Relaxed structures: I41/a BaMoO4(001) on Fm-3m LiF(100)

1 cell of BaMoO4(001) on 4 of LiF(100), with [010] along [011]; the film is strained by +0.4% and +0.4% in the plane and −1.2% along its normal. The learned potential PET-MAD placed the film on the substrate, for up to three pairs of terminations. DFT then relaxed up to 6 Å on each side of the interface, with the rest of the substrate held and the rest of the film rigid, and the same atoms of each slab alone.

The interface (6 Ba, 36 F, 36 Li, 6 Mo and 24 O atoms), relaxed in r2SCAN+rVV10:
108
Lattice="5.6093 0 0 0 5.6093 0 0 0 50.4" pbc="T T F"
F 1.407 1.402 7.389
F 4.212 1.402 7.389
F 1.407 4.207 7.389
F 4.212 4.207 7.389
Li 0.002 2.803 7.471
Li 2.806 2.803 7.471
Li 0.002 5.607 7.471
Li 2.806 5.607 7.471
F 0.003 0 9.415
F 2.807 0 9.415
Li 1.407 1.404 9.404
Li 4.211 1.404 9.404
F 0.003 2.804 9.415
F 2.807 2.804 9.415
Li 1.407 4.209 9.404
Li 4.211 4.209 9.404
Li 0 0 11.404
Li 2.805 0 11.404
F 1.402 1.402 11.404
F 4.207 1.402 11.404
Li 0 2.805 11.404
Li 2.805 2.805 11.404
F 1.402 4.207 11.404
F 4.207 4.207 11.404
F 0 0 13.387
F 2.805 0 13.387
Li 1.402 1.402 13.387
Li 4.207 1.402 13.387
F 0 2.805 13.387
F 2.805 2.805 13.387
Li 1.402 4.207 13.387
Li 4.207 4.207 13.387
Li 0 0 15.371
Li 2.805 0 15.371
F 1.402 1.402 15.371
F 4.207 1.402 15.371
Li 0 2.805 15.371
Li 2.805 2.805 15.371
F 1.402 4.207 15.371
F 4.207 4.207 15.371
F 0 0 17.354
F 2.805 0 17.354
Li 1.402 1.402 17.354
Li 4.207 1.402 17.354
F 0 2.805 17.354
F 2.805 2.805 17.354
Li 1.402 4.207 17.354
Li 4.207 4.207 17.354
Li 5.605 0.002 19.339
F 4.207 1.403 19.344
Li 2.805 2.803 19.339
F 1.402 4.208 19.349
F 4.207 4.207 19.328
Li 2.806 0.002 19.353
F 1.402 1.403 19.355
Li 5.605 2.803 19.353
Li 1.4 1.403 21.324
F 2.834 2.823 21.336
F 5.58 2.823 21.345
Li 4.206 4.207 21.268
F 2.833 5.594 21.345
F 5.579 5.594 21.335
Li 4.205 1.403 21.385
Li 1.401 4.207 21.359
Li 0.032 0.019 23.243
F 1.401 1.403 23.206
Li 2.768 2.788 23.245
F 1.402 4.209 23.283
F 4.206 1.405 23.412
Li 2.721 0.039 23.5
Li 0.08 2.767 23.497
F 4.208 4.21 23.732
O 2.186 0.203 25.583
O 0.631 2.608 25.583
Ba 4.214 4.213 26.449
Mo 1.409 1.407 26.604
O 0.108 0.6 27.527
O 2.712 2.214 27.525
O 0.149 3.453 28.612
O 2.672 4.972 28.61
Ba 4.214 1.408 29.626
Mo 1.41 4.213 29.602
O 2.17 2.962 30.605
O 0.653 5.467 30.605
O 4.971 2.959 31.72
O 3.457 5.468 31.722
Ba 1.408 1.407 32.72
Mo 4.212 4.211 32.722
O 2.956 3.454 33.721
O 5.465 4.97 33.721
O 2.956 0.648 34.841
O 5.466 2.167 34.835
Mo 4.213 1.408 35.837
Ba 1.408 4.211 35.839
O 4.974 0.157 36.839
O 3.458 2.662 36.838
O 2.167 0.154 37.954
O 0.652 2.663 37.956
Mo 1.409 1.408 38.953
Ba 4.213 4.214 38.953
O 0.133 0.664 39.939
O 2.685 2.153 39.938
O 0.102 3.409 41.078
O 2.714 5.016 41.078
Mo 1.407 4.214 42.011
Ba 4.212 1.41 42.078
O 2.192 3.002 43.006
O 0.623 5.428 43.004

The strained slab of I41/a BaMoO4(001) alone (6 Ba, 6 Mo and 24 O atoms), relaxed in r2SCAN+rVV10:
36
Lattice="5.6093 0 0 0 5.6093 0 0 0 30.72" pbc="T T F"
O 2.196 0.2 6.633
O 0.627 2.625 6.636
Mo 1.41 1.41 7.63
Ba 4.213 4.214 7.562
O 0.104 0.606 8.561
O 2.716 2.213 8.564
O 0.135 3.469 9.702
O 2.686 4.961 9.699
Ba 4.215 1.409 10.687
Mo 1.412 4.214 10.686
O 2.172 2.963 11.685
O 0.656 5.468 11.685
O 4.974 2.96 12.8
O 3.459 5.469 12.803
Ba 1.411 1.408 13.8
Mo 4.214 4.212 13.802
O 2.958 3.454 14.801
O 5.468 4.971 14.801
O 2.959 0.649 15.921
O 5.468 2.168 15.915
Mo 4.216 1.409 16.917
Ba 1.411 4.212 16.919
O 4.977 0.158 17.919
O 3.461 2.663 17.919
O 2.169 0.155 19.034
O 0.655 2.664 19.036
Mo 1.412 1.409 20.034
Ba 4.215 4.215 20.033
O 0.135 0.664 21.019
O 2.687 2.154 21.018
O 0.104 3.41 22.158
O 2.717 5.017 22.158
Mo 1.41 4.214 23.091
Ba 4.214 1.411 23.158
O 2.194 3.003 24.087
O 0.626 5.429 24.084
